Relaxed structures from a DFT study of SiH3SiH2SiH2 adsorbed on Si-terminated C54-TiSi2(111) precovered with 17.6 Ti per nm²

They can include metastable forms and reference structures, such as a clean host or a free molecule. Learned potentials proposed many of the starting structures, and made any amorphous part.

A slab (H7Si51Ti48, net moment 3.4 μB), relaxed in rev-vdW-DF2 with the first 30 atoms held:
106
Lattice="11.8869 0 0 -3.2621 11.4608 0 0 0 27.5" pbc="T T F"
Si 0.07 2.651 6
Si 6.014 2.651 6
Si 2.945 6.471 6
Si 8.889 6.471 6
Si -0.123 10.292 6
Si 5.82 10.292 6
Si 3.042 1.896 6.934
Si 8.986 1.896 6.934
Si -0.026 5.716 6.934
Si 5.917 5.716 6.934
Si 2.849 9.536 6.934
Si 8.792 9.536 6.934
Ti 5.072 0.384 7.256
Ti 11.016 0.384 7.256
Ti 2.004 4.204 7.256
Ti 7.947 4.204 7.256
Ti -1.065 8.024 7.256
Ti 4.879 8.024 7.256
Ti -0.968 3.448 8.19
Ti 4.975 3.448 8.19
Ti 1.907 7.269 8.19
Ti 7.85 7.269 8.19
Ti -1.162 11.089 8.19
Ti 4.782 11.089 8.19
Si 1.062 1.936 8.512
Si 7.005 1.936 8.512
Si 3.937 5.757 8.512
Si 9.88 5.757 8.512
Si 0.868 9.577 8.512
Si 6.812 9.577 8.512
Si 4.024 1.173 9.433
Si 9.965 1.175 9.431
Si 0.953 4.992 9.432
Si 6.897 4.992 9.432
Si -2.115 8.812 9.432
Si 3.829 8.815 9.432
Si 2.954 3.417 9.716
Si 8.898 3.42 9.719
Si -0.113 7.238 9.718
Si 5.831 7.237 9.717
Si 2.763 11.061 9.72
Si 8.705 11.058 9.715
Si -0.074 2.704 10.726
Si 5.868 2.703 10.736
Si 2.795 6.526 10.723
Si 8.739 6.52 10.734
Si -0.27 10.343 10.723
Si 5.67 10.34 10.725
Ti 1.97 1.209 11.012
Ti 7.916 1.211 11.017
Ti -1.097 5.029 11.013
Ti 4.839 5.03 11.008
Ti 7.717 8.847 11.013
Ti 1.775 8.852 11.009
Ti 10.879 0.364 11.85
Ti 4.733 8.011 11.843
Ti 4.933 0.362 11.861
Ti 1.872 4.192 11.855
Ti 7.809 4.186 11.861
Ti -1.2 8.006 11.854
Si -2.123 10.351 12.345
Si 4.002 2.706 12.353
Si 9.963 2.716 12.354
Si 0.944 6.536 12.353
Si 6.88 6.541 12.359
Si 3.822 10.36 12.363
Si 0.668 2.095 13.283
Si 6.608 2.08 13.3
Si 3.546 5.936 13.313
Si 9.486 5.893 13.285
Si 0.462 9.732 13.289
Si 6.42 9.721 13.298
Ti 2.792 0.674 13.631
Ti 8.742 0.667 13.627
Ti -0.262 4.494 13.632
Ti 5.651 4.481 13.594
Ti 2.589 8.329 13.61
Ti 8.562 8.308 13.628
Ti 2.583 3.585 14.326
Ti 8.546 3.552 14.327
Ti -0.489 7.401 14.325
Ti 2.385 11.225 14.338
Ti 8.348 11.235 14.301
Ti 5.473 7.417 14.371
Ti 4.645 2.22 14.963
Ti 10.599 2.215 14.966
Ti 1.554 6.033 14.967
Ti 7.519 5.957 14.96
Ti 4.454 9.833 14.978
Ti -1.499 9.854 14.961
Ti 1.467 1.419 15.701
Ti 7.417 1.38 15.713
Ti 10.23 5.272 15.732
Ti 1.262 9.041 15.704
Ti 4.286 5.269 15.763
Ti 7.211 9.134 15.764
Si 6.036 6.993 16.813
H 7.087 5.747 16.853
H 4.893 6.138 17.558
H 9.536 5.911 17.699
H 7.761 9.472 17.686
Si 7.359 8.142 18.391
H -1.3 7.932 18.532
Si 9.409 7.034 18.721
H 6.829 8.666 19.695
H 9.519 6.352 20.051

A slab (H7Si51Ti48, net moment 0.6 μB), relaxed in rev-vdW-DF2 with the first 30 atoms held:
106
Lattice="11.8869 0 0 -3.2621 11.4608 0 0 0 27.5" pbc="T T F"
Si 0.07 2.651 6
Si 6.014 2.651 6
Si 2.945 6.471 6
Si 8.889 6.471 6
Si -0.123 10.292 6
Si 5.82 10.292 6
Si 3.042 1.896 6.934
Si 8.986 1.896 6.934
Si -0.026 5.716 6.934
Si 5.917 5.716 6.934
Si 2.849 9.536 6.934
Si 8.792 9.536 6.934
Ti 5.072 0.384 7.256
Ti 11.016 0.384 7.256
Ti 2.004 4.204 7.256
Ti 7.947 4.204 7.256
Ti -1.065 8.024 7.256
Ti 4.879 8.024 7.256
Ti -0.968 3.448 8.19
Ti 4.975 3.448 8.19
Ti 1.907 7.269 8.19
Ti 7.85 7.269 8.19
Ti -1.162 11.089 8.19
Ti 4.782 11.089 8.19
Si 1.062 1.936 8.512
Si 7.005 1.936 8.512
Si 3.937 5.757 8.512
Si 9.88 5.757 8.512
Si 0.868 9.577 8.512
Si 6.812 9.577 8.512
Si 4.026 1.173 9.431
Si 9.966 1.177 9.436
Si 0.954 4.994 9.432
Si 6.896 4.996 9.434
Si -2.118 8.819 9.425
Si 3.824 8.812 9.438
Si 2.954 3.415 9.704
Si 8.902 3.421 9.72
Si -0.113 7.234 9.71
Si 5.823 7.242 9.722
Si 2.76 11.056 9.715
Si 8.7 11.064 9.717
Si -0.101 2.705 10.726
Si 5.87 2.713 10.729
Si 2.783 6.518 10.739
Si 8.744 6.535 10.725
Si -0.273 10.347 10.733
Si 5.659 10.339 10.721
Ti 1.958 1.208 10.993
Ti 7.911 1.204 11.021
Ti -1.093 5.041 11.028
Ti 4.825 5.034 11.007
Ti 1.768 8.843 11.037
Ti 7.714 8.868 10.995
Ti 1.868 4.183 11.826
Ti -1.202 8.023 11.824
Ti 4.944 0.365 11.851
Ti 10.863 0.375 11.865
Ti 7.832 4.214 11.851
Ti 4.727 7.994 11.874
Si 3.992 2.695 12.326
Si 6.859 6.553 12.325
Si -2.138 10.357 12.348
Si 9.969 2.723 12.413
Si 0.97 6.509 12.403
Si 3.822 10.339 12.363
Si 6.61 2.134 13.24
Si 0.649 2.069 13.282
Si 9.519 5.919 13.301
Si 6.366 9.748 13.29
Si 0.479 9.77 13.296
Si 3.523 5.901 13.394
Ti 5.679 4.492 13.536
Ti 8.488 8.297 13.54
Ti 2.751 0.65 13.577
Ti 8.69 0.709 13.67
Ti -0.224 4.495 13.7
Ti 2.582 8.352 13.671
Ti 2.563 3.554 14.309
Ti 8.525 3.656 14.333
Ti -0.486 7.465 14.271
Ti 8.287 11.148 14.34
Ti 2.471 11.293 14.316
Ti 5.457 7.391 14.365
Ti 4.596 2.17 14.93
Ti 7.514 6.068 14.915
Ti 10.64 2.171 15.005
Ti -1.51 9.794 14.978
Ti 4.446 9.869 14.99
Ti 1.639 6.093 15.146
Ti 7.174 1.778 15.723
Ti 7.2 8.984 15.69
Ti 1.388 1.41 15.841
Ti 4.693 4.751 15.834
Ti 1.031 9.402 15.833
Ti 10.292 5.44 15.864
H 11.512 0.611 15.968
Si 0.459 3.96 16.099
H 5.586 2.96 16.398
H -0.489 10.328 16.501
H -0.024 2.368 16.63
Si -0.099 7.384 16.742
Si 2.716 3.578 16.882
H -0.719 4.351 17.181
H 2.363 2.129 17.49
H -1.252 6.568 17.499
